Relaxed structures: Im-3m Mo(110) on R-3m Tl2O(0001)

8 cells of Mo(110) on 5 of Tl2O(0001), with [001] along [10-10]; the film is strained by −1.4% and −3.4% in the plane and +1.7% along its normal. The learned potential PET-MAD placed the film on the substrate, for up to three pairs of terminations. DFT then relaxed up to 6 Å on each side of the interface, with the rest of the substrate held and the rest of the film rigid, and the same atoms of each slab alone.

The interface (Mo48O20Tl40), relaxed in r2SCAN+rVV10:
108
Lattice="0 6.0838 0 -8.7812 -3.0419 0 0 0 50.4" pbc="T T F"
Tl -7.025 -2.031 7.283
Tl -5.269 1.011 7.283
Tl -1.757 1.011 7.283
Tl -3.513 4.053 7.283
Tl 0 4.053 7.283
O -7.031 -0.004 8.791
O -3.518 -0.004 8.791
O -5.275 3.038 8.791
O -1.762 3.038 8.791
O -0.006 6.079 8.791
Tl -5.269 -1.015 10.306
Tl -7.025 2.027 10.306
Tl -3.513 2.027 10.306
Tl 0 2.027 10.306
Tl -1.756 5.069 10.306
Tl -7.025 0 13.647
Tl -3.513 0 13.647
Tl 0 0 13.647
Tl -5.269 3.042 13.647
Tl -1.756 3.042 13.647
O -5.269 -1.014 15.162
O -7.025 2.028 15.162
O -3.513 2.028 15.162
O 0 2.028 15.162
O -1.756 5.07 15.162
Tl -7.025 -2.028 16.672
Tl -5.269 1.014 16.672
Tl -1.756 1.014 16.672
Tl -3.513 4.056 16.672
Tl 0 4.056 16.672
Tl -7.025 0 20.02
Tl -3.513 0 20.02
Tl 0 0 20.02
Tl -5.269 3.042 20.02
Tl -1.756 3.042 20.02
O -5.269 -1.014 21.53
O -7.025 2.028 21.53
O -3.513 2.028 21.53
O 0 2.028 21.53
O -1.756 5.07 21.53
Tl -7.025 -2.028 23.045
Tl -5.269 1.014 23.045
Tl -1.756 1.014 23.045
Tl -3.513 4.056 23.045
Tl 0 4.056 23.045
Tl -5.282 -1.016 26.326
Tl -7.021 2.013 26.318
Tl -3.537 2.016 26.31
Tl -0.003 1.995 26.293
Tl -1.784 5.044 26.306
O -7.032 -2.085 27.824
O -1.766 0.963 27.762
O -8.76 1.019 27.915
O -5.191 0.987 27.92
O -3.593 4.045 27.934
Tl -7.072 -0.031 29.298
Tl -3.521 -0.03 29.348
Tl -5.258 3.028 29.331
Tl -1.742 2.988 29.265
Tl -0.01 6.024 29.36
Mo -2.002 -0.423 31.895
Mo -6.414 2.617 31.921
Mo -8.593 -1.972 31.967
Mo -6.376 -0.421 31.97
Mo -8.596 1.073 31.965
Mo -4.208 1.071 31.976
Mo -2.02 2.619 31.986
Mo -4.204 4.116 31.966
Mo -8.597 2.607 34.132
Mo -6.401 -1.963 34.164
Mo -8.592 -0.43 34.174
Mo -4.195 -0.433 34.151
Mo -6.397 1.084 34.165
Mo -2.007 1.077 34.167
Mo -4.211 2.613 34.163
Mo -2.006 4.126 34.157
Mo -8.596 -1.959 36.427
Mo -6.395 -0.439 36.421
Mo -2.008 -0.44 36.42
Mo -8.592 1.087 36.427
Mo -4.204 1.084 36.427
Mo -6.405 2.604 36.422
Mo -2.009 2.604 36.423
Mo -4.201 4.126 36.43
Mo -6.399 -1.958 38.681
Mo -8.594 -0.437 38.681
Mo -4.203 -0.437 38.681
Mo -6.399 1.084 38.681
Mo -2.008 1.084 38.681
Mo -8.594 2.605 38.681
Mo -4.203 2.605 38.681
Mo -2.008 4.126 38.681
Mo -8.593 -1.961 40.94
Mo -6.398 -0.44 40.94
Mo -2.007 -0.44 40.94
Mo -8.593 1.081 40.94
Mo -4.203 1.081 40.94
Mo -6.398 2.602 40.94
Mo -2.007 2.602 40.94
Mo -4.203 4.123 40.94
Mo -6.4 -1.96 43.128
Mo -8.595 -0.439 43.128
Mo -4.204 -0.439 43.128
Mo -6.4 1.082 43.128
Mo -2.009 1.082 43.128
Mo -8.595 2.603 43.128
Mo -4.204 2.603 43.128
Mo -2.009 4.124 43.128

The strained slab of Im-3m Mo(110) alone (Mo48), relaxed in r2SCAN+rVV10:
48
Lattice="0 6.0838 0 -8.7812 -3.0419 0 0 0 25.6" pbc="T T F"
Mo -8.59 -1.981 7.225
Mo -6.393 -0.46 7.226
Mo -2.003 -0.46 7.225
Mo -8.589 1.061 7.225
Mo -4.199 1.061 7.224
Mo -6.394 2.582 7.225
Mo -2.003 2.582 7.225
Mo -4.199 4.102 7.225
Mo -6.394 -1.98 9.397
Mo -8.589 -0.459 9.397
Mo -4.198 -0.459 9.397
Mo -6.394 1.062 9.397
Mo -2.003 1.062 9.397
Mo -8.589 2.583 9.397
Mo -4.199 2.583 9.397
Mo -2.003 4.104 9.397
Mo -8.589 -1.979 11.668
Mo -6.394 -0.458 11.668
Mo -2.003 -0.458 11.667
Mo -8.589 1.063 11.668
Mo -4.198 1.062 11.667
Mo -6.394 2.584 11.667
Mo -2.003 2.584 11.667
Mo -4.199 4.104 11.667
Mo -6.394 -1.979 13.925
Mo -8.589 -0.458 13.925
Mo -4.199 -0.458 13.925
Mo -6.394 1.063 13.925
Mo -2.003 1.063 13.925
Mo -8.589 2.584 13.925
Mo -4.199 2.584 13.925
Mo -2.003 4.105 13.925
Mo -8.588 -1.982 16.183
Mo -6.393 -0.461 16.183
Mo -2.003 -0.461 16.183
Mo -8.588 1.06 16.183
Mo -4.198 1.06 16.183
Mo -6.393 2.581 16.183
Mo -2.003 2.581 16.183
Mo -4.198 4.102 16.183
Mo -6.395 -1.981 18.371
Mo -8.59 -0.46 18.371
Mo -4.2 -0.46 18.371
Mo -6.395 1.061 18.371
Mo -2.004 1.061 18.371
Mo -8.59 2.582 18.371
Mo -4.2 2.582 18.371
Mo -2.004 4.103 18.371

The interface (Mo48O20Tl40), relaxed in r2SCAN+rVV10:
108
Lattice="0 6.0838 0 -8.7812 -3.0419 0 0 0 50.4" pbc="T T F"
Tl -7.024 -2.026 7.218
Tl -8.78 1.016 7.218
Tl -5.268 1.016 7.218
Tl -1.755 1.016 7.218
Tl -3.511 4.058 7.218
O -7.029 0.001 8.724
O -3.517 0.001 8.724
O -0.005 0.001 8.724
O -5.273 3.043 8.724
O -1.761 3.043 8.724
Tl -8.78 -1.01 10.242
Tl -5.268 -1.01 10.242
Tl -7.024 2.032 10.242
Tl -3.511 2.033 10.242
Tl -1.755 5.074 10.242
Tl -7.025 -2.028 13.674
Tl -5.269 1.014 13.674
Tl -1.756 1.014 13.674
Tl -3.513 4.056 13.674
Tl 0 4.056 13.674
O -7.025 0 15.183
O -3.513 0 15.183
O 0 0 15.183
O -5.269 3.042 15.183
O -1.756 3.042 15.183
Tl -5.269 -1.014 16.698
Tl -7.025 2.028 16.698
Tl -3.513 2.028 16.698
Tl 0 2.028 16.698
Tl -1.756 5.07 16.698
Tl -7.025 0 20.035
Tl -3.513 0 20.035
Tl 0 0 20.035
Tl -5.269 3.042 20.035
Tl -1.756 3.042 20.035
O -5.269 -1.014 21.55
O -7.025 2.028 21.55
O -3.513 2.028 21.55
O 0 2.028 21.55
O -1.756 5.07 21.55
Tl -7.025 -2.028 23.059
Tl -5.269 1.014 23.059
Tl -1.756 1.014 23.059
Tl -3.513 4.056 23.059
Tl 0 4.056 23.059
Tl -7.004 -0.058 26.389
Tl -3.505 -0.088 26.391
Tl -8.736 2.968 26.394
Tl -5.255 2.977 26.378
Tl -1.73 2.953 26.355
O -3.491 1.923 27.809
O -8.757 -1.109 27.856
O -5.353 -1.072 27.995
O -6.895 1.958 27.992
O -1.693 5.039 27.985
Tl -3.47 3.924 29.339
Tl -6.993 -2.104 29.408
Tl -5.255 0.921 29.421
Tl -0.017 3.948 29.359
Tl -1.741 0.884 29.452
Mo -8.226 -2.465 31.978
Mo -6.014 -0.961 32.045
Mo -8.187 0.582 32.043
Mo -3.809 0.581 31.958
Mo -1.617 2.076 32.042
Mo -6.019 2.078 32.053
Mo -3.834 3.622 32.07
Mo -1.627 5.119 32.054
Mo -8.209 -0.961 34.239
Mo -3.817 -0.953 34.235
Mo -6.005 0.57 34.227
Mo -1.627 0.568 34.207
Mo -8.208 2.087 34.242
Mo -3.82 2.081 34.24
Mo -6.025 3.615 34.235
Mo -1.619 3.615 34.254
Mo -8.214 -2.476 36.493
Mo -6.013 -0.953 36.506
Mo -8.206 0.564 36.495
Mo -3.817 0.563 36.493
Mo -6.013 2.088 36.503
Mo -1.626 2.086 36.503
Mo -3.82 3.608 36.494
Mo -1.62 5.133 36.505
Mo -8.21 -0.954 38.758
Mo -3.819 -0.954 38.758
Mo -6.014 0.567 38.758
Mo -1.624 0.567 38.758
Mo -8.21 2.088 38.758
Mo -3.819 2.088 38.758
Mo -6.014 3.609 38.758
Mo -1.624 3.608 38.758
Mo -8.209 -2.478 41.017
Mo -6.013 -0.957 41.017
Mo -8.209 0.564 41.017
Mo -3.818 0.563 41.017
Mo -6.013 2.084 41.017
Mo -1.623 2.084 41.017
Mo -3.818 3.605 41.017
Mo -1.623 5.126 41.017
Mo -8.21 -0.956 43.205
Mo -3.82 -0.956 43.205
Mo -6.015 0.565 43.205
Mo -1.625 0.565 43.205
Mo -8.21 2.086 43.205
Mo -3.82 2.086 43.205
Mo -6.015 3.606 43.205
Mo -1.625 3.607 43.205
